Relaxed structures from a DFT study of these cases:
- dicarbonyl(cyclopentadienyl)cobalt adsorbed on methylated amorphous SiO2 (a model of SiOCH), with 2.8 Si-CH3 and 1.4 OH per nm²
- the reaction O-H* + CoCp(CO)2 → O-Co(CO)2* + CpH (CoCp(CO)2 = dicarbonyl(cyclopentadienyl)cobalt) on methylated amorphous SiO2 (a model of SiOCH), with 2.8 Si-CH3 and 1.4 OH per nm²
- the reaction CoCp(CO)2 → Co(C5H5)(CO)* + CO (CoCp(CO)2 = dicarbonyl(cyclopentadienyl)cobalt) on methylated amorphous SiO2 (a model of SiOCH), with 2.8 Si-CH3 and 1.4 OH per nm²

They can include metastable forms and reference structures, such as a clean host or a free molecule. Learned potentials proposed many of the starting structures, and made any amorphous part.

A slab (C6CoH19O58Si29), relaxed in r2SCAN+rVV10 with the first 34 atoms held:
113
Lattice="12.0481 0 0 -0.1842 12.0409 0 0 0 32.5" pbc="T T F"
H 6.495 8.504 6
H 1.397 2.37 6.221
H 5.891 4.253 6.189
H 11.44 11.547 6.236
O 0.269 11.59 6.618
O 0.771 2.226 6.933
O 8.161 3.645 7.092
H 10.634 4.226 7.212
Si 6.606 3.958 7.436
Si 6.571 8.685 7.449
Si 0.771 0.764 7.654
O 7.192 10.182 7.744
H 2.94 4.14 7.884
Si 9.444 3.98 8.027
O 5.941 2.668 8.148
O 7.549 7.546 8.092
O 5.076 8.57 8.086
O 2.237 0.405 8.21
O 6.488 5.182 8.481
O 9.145 0.083 8.704
O 11.695 0.874 8.784
O 9.067 5.368 8.81
O 3.884 10.753 8.875
O 9.703 2.679 8.951
Si 7.654 6.183 8.968
Si 7.948 10.878 9
Si 3.326 0.06 9.346
Si 10.2 1.178 9.301
Si 4.285 9.267 9.312
O 8.806 9.659 9.647
O 2.968 8.441 9.835
O 6.863 11.426 10.101
O 5.329 9.28 10.562
O 2.308 11.819 10.685
Si 3.019 4.299 9.331
O 3.015 5.893 9.469
O 4.472 1.164 9.662
Si 5.369 2.513 9.672
O 4.388 3.746 9.99
O 1.807 3.598 10.152
O 7.307 6.461 10.517
Si 2.85 7.024 10.581
O 6.533 2.619 10.817
O 10.328 1.089 10.902
Si 9.201 9.478 11.211
O 1.407 6.791 11.288
O 11.725 3.27 11.531
O 10.681 10.023 11.473
O 4.133 7.034 11.586
Si 1.296 3.32 11.664
O 9.021 7.964 11.717
Si 7.094 11.466 11.715
Si 10.466 2.341 11.919
O 9.038 3.159 11.859
Si 4.97 8.401 11.919
Si 7.582 2.407 12.041
Si 7.676 7.088 11.953
Si 1.999 0.295 12.129
O 7.943 0.842 12.064
O 8.172 10.344 12.095
O 1.954 1.929 12.217
O 0.311 11.829 12.333
O 6.41 7.962 12.516
O 1.682 4.576 12.646
O 5.864 11.273 12.745
Si 1.157 6.125 12.753
Si 11.426 10.604 12.782
O 3.981 9.253 12.871
O 8.007 5.964 13.039
O 0.266 9.357 13.295
O 2.733 11.623 13.259
O 10.762 1.829 13.408
O 11.698 6.133 13.357
O 7.093 2.749 13.549
H 9.214 3.885 13.746
O 1.931 7.178 13.739
O 10.383 11.241 13.864
Si 3.353 10.285 13.954
Si 1.132 8.48 14.349
Si 5.966 11.248 14.412
Si 10.343 0.703 14.494
O 9.177 4.278 14.628
Si 8.505 5.77 14.58
H 7.055 9.106 14.685
H 8.269 10.377 14.732
O 6.247 0.723 14.941
O 8.803 1.012 14.864
Si 7.401 1.861 14.923
Si 11.306 6.477 14.94
O 2.261 9.507 14.88
O 4.521 10.735 14.948
O 9.715 6.803 14.968
C 7.262 10.114 15.045
O 2.946 2.505 15.287
H 6.234 5.454 15.433
O 0.065 7.851 15.39
C 2.133 1.782 15.649
H 11.444 4.156 15.742
C 7.1 6.048 15.728
H 6.812 7.101 15.693
O 11.289 0.872 15.79
H 0.9 5.056 16.038
C 11.857 5.116 16.05
H 7.221 10.105 16.137
Co 0.922 0.743 16.189
C 7.244 2.772 16.506
H 6.322 3.353 16.541
H 8.089 3.423 16.709
H 7.354 5.809 16.761
C 1.975 11.98 17.048
H 11.551 5.31 17.081
H 7.187 2.017 17.294
O 2.779 11.431 17.651

A slab (C4H20O56Si29), relaxed in r2SCAN+rVV10 with the first 34 atoms held:
109
Lattice="12.0481 0 0 -0.1842 12.0409 0 0 0 32.5" pbc="T T F"
H 6.495 8.504 6
H 1.397 2.37 6.221
H 5.891 4.253 6.189
H 11.44 11.547 6.236
O 0.269 11.591 6.618
O 0.771 2.226 6.933
O 8.161 3.645 7.092
H 10.633 4.226 7.212
Si 6.606 3.958 7.436
Si 6.571 8.685 7.449
Si 0.771 0.764 7.654
O 7.192 10.182 7.744
H 2.94 4.14 7.884
Si 9.444 3.98 8.027
O 5.941 2.668 8.148
O 7.549 7.546 8.092
O 5.076 8.57 8.086
O 2.237 0.405 8.21
O 6.488 5.182 8.481
O 9.145 0.083 8.704
O 11.695 0.874 8.784
O 9.067 5.368 8.81
O 3.884 10.753 8.875
O 9.703 2.679 8.951
Si 7.654 6.183 8.968
Si 7.948 10.878 9.001
Si 3.326 0.06 9.347
Si 10.2 1.178 9.301
Si 4.285 9.267 9.312
O 8.806 9.659 9.647
O 2.968 8.441 9.835
O 6.863 11.426 10.101
O 5.329 9.28 10.562
O 2.308 11.819 10.685
Si 3.015 4.298 9.331
O 3.012 5.893 9.469
O 4.473 1.163 9.661
Si 5.366 2.514 9.669
O 4.384 3.745 9.99
O 1.802 3.598 10.152
O 7.305 6.463 10.516
Si 2.85 7.024 10.58
O 6.536 2.624 10.808
O 10.322 1.086 10.904
Si 9.204 9.48 11.212
O 1.408 6.793 11.289
O 11.726 3.259 11.543
O 10.683 10.025 11.477
O 4.137 7.032 11.582
Si 1.298 3.314 11.668
O 9.019 7.967 11.719
Si 7.093 11.466 11.714
Si 10.465 2.333 11.927
O 9.039 3.156 11.869
Si 4.968 8.402 11.919
Si 7.577 2.412 12.036
Si 7.674 7.091 11.951
Si 2.006 0.293 12.134
O 7.931 0.846 12.07
O 8.179 10.352 12.095
O 1.966 1.928 12.214
O 0.315 11.831 12.333
O 6.409 7.963 12.518
O 1.682 4.575 12.644
O 5.863 11.261 12.741
Si 1.156 6.124 12.751
Si 11.435 10.603 12.783
O 3.975 9.247 12.869
O 8.005 5.959 13.031
O 11.692 6.131 13.349
O 0.27 9.352 13.292
O 2.738 11.614 13.259
O 10.754 1.817 13.418
O 7.07 2.764 13.537
O 1.926 7.169 13.744
H 9.211 3.881 13.75
O 10.393 11.237 13.872
Si 3.353 10.278 13.96
Si 1.133 8.478 14.352
Si 5.964 11.243 14.407
Si 10.315 0.687 14.492
O 9.166 4.275 14.632
Si 8.497 5.769 14.573
H 7.057 9.114 14.718
H 8.278 10.378 14.704
O 6.226 0.726 14.92
O 8.78 1.035 14.854
Si 7.369 1.87 14.906
Si 11.298 6.482 14.929
O 2.264 9.496 14.882
O 4.532 10.71 14.949
O 9.706 6.803 14.958
C 7.277 10.131 15.046
H 6.231 5.439 15.429
O 0.058 7.848 15.385
H 11.481 4.153 15.658
C 7.088 6.049 15.716
H 6.785 7.097 15.658
O 11.252 0.75 15.81
C 11.836 5.112 16.036
H 0.878 5.087 16.093
H 7.26 10.15 16.139
H 11.155 1.504 16.395
C 7.206 2.774 16.494
H 6.274 3.338 16.538
H 8.037 3.444 16.694
H 7.342 5.834 16.754
H 11.453 5.255 17.048
H 7.165 2.017 17.28

A slab (C10CoH25O57Si29), relaxed in r2SCAN+rVV10 with the first 34 atoms held:
122
Lattice="12.0481 0 0 -0.1842 12.0409 0 0 0 32.5" pbc="T T F"
H 6.495 8.504 6
H 1.397 2.37 6.221
H 5.891 4.253 6.189
H 11.44 11.547 6.236
O 0.269 11.591 6.618
O 0.771 2.226 6.933
O 8.161 3.645 7.092
H 10.633 4.226 7.212
Si 6.606 3.958 7.436
Si 6.571 8.685 7.449
Si 0.771 0.764 7.654
O 7.192 10.182 7.744
H 2.94 4.14 7.884
Si 9.444 3.98 8.027
O 5.941 2.668 8.148
O 7.549 7.546 8.092
O 5.076 8.57 8.086
O 2.237 0.405 8.21
O 6.488 5.182 8.481
O 9.145 0.083 8.704
O 11.695 0.874 8.784
O 9.067 5.368 8.81
O 3.884 10.753 8.875
O 9.703 2.679 8.951
Si 7.654 6.183 8.968
Si 7.948 10.878 9.001
Si 3.326 0.06 9.347
Si 10.2 1.178 9.301
Si 4.285 9.267 9.312
O 8.806 9.659 9.647
O 2.968 8.441 9.835
O 6.863 11.426 10.101
O 5.329 9.28 10.562
O 2.308 11.819 10.685
Si 3.016 4.298 9.329
O 3.011 5.893 9.463
O 4.471 1.165 9.659
Si 5.362 2.514 9.666
O 4.385 3.748 9.989
O 1.806 3.59 10.146
O 7.309 6.46 10.518
Si 2.849 7.022 10.577
O 6.531 2.619 10.805
O 10.325 1.096 10.905
Si 9.205 9.482 11.214
O 1.404 6.787 11.278
O 11.726 3.276 11.529
O 10.682 10.029 11.494
O 4.136 7.028 11.577
Si 1.301 3.312 11.661
O 9.017 7.97 11.72
Si 7.094 11.467 11.714
Si 10.457 2.361 11.904
O 9.025 3.17 11.853
Si 4.963 8.402 11.918
Si 7.57 2.412 12.032
Si 7.672 7.093 11.953
Si 2.012 0.284 12.142
O 7.938 0.848 12.069
O 8.182 10.357 12.096
O 1.953 1.921 12.213
O 0.323 11.816 12.357
O 6.405 7.964 12.515
O 1.69 4.571 12.636
Si 1.157 6.118 12.742
O 5.865 11.261 12.736
Si 11.432 10.598 12.807
O 3.965 9.247 12.858
O 8.004 5.97 13.042
O 11.695 6.109 13.343
O 0.229 9.337 13.34
O 2.75 11.608 13.262
O 10.738 1.855 13.404
O 7.061 2.762 13.531
H 9.174 3.889 13.748
O 1.924 7.168 13.729
O 10.378 11.264 13.877
Si 3.355 10.271 13.97
Si 10.284 0.715 14.448
Si 1.131 8.464 14.371
Si 5.97 11.228 14.403
O 9.143 4.273 14.635
Si 8.495 5.778 14.585
H 7.125 9.122 14.615
H 8.302 10.418 14.769
O 6.225 0.712 14.916
O 8.769 1.05 14.86
Si 7.343 1.875 14.908
Si 11.31 6.442 14.929
O 2.273 9.474 14.881
O 4.555 10.669 14.944
O 9.724 6.791 14.965
C 7.291 10.117 15.03
O 0.087 7.787 15.407
H 6.224 5.498 15.454
H 11.44 4.105 15.61
C 7.101 6.081 15.739
H 6.828 7.138 15.701
O 11.251 0.897 15.767
C 11.826 5.042 16.01
H 0.868 4.987 16.056
H 7.208 10.05 16.118
H 11.307 1.769 16.169
H 10.036 9.288 16.357
C 7.17 2.78 16.491
H 6.241 3.35 16.52
O 2.573 0.043 16.605
H 8.002 3.444 16.704
H 7.358 5.845 16.772
C 1.268 11.86 16.807
H 11.455 5.17 17.029
Co 11.664 11.572 17.098
C 10.377 9.901 17.176
H 7.108 2.025 17.279
H 8.838 11.512 17.296
C 9.731 11.059 17.706
H 0.263 8.968 17.768
C 11.567 9.732 17.923
C 10.454 11.563 18.825
C 11.617 10.761 18.94
H 10.357 0.354 19.45
H 0.36 10.882 19.664
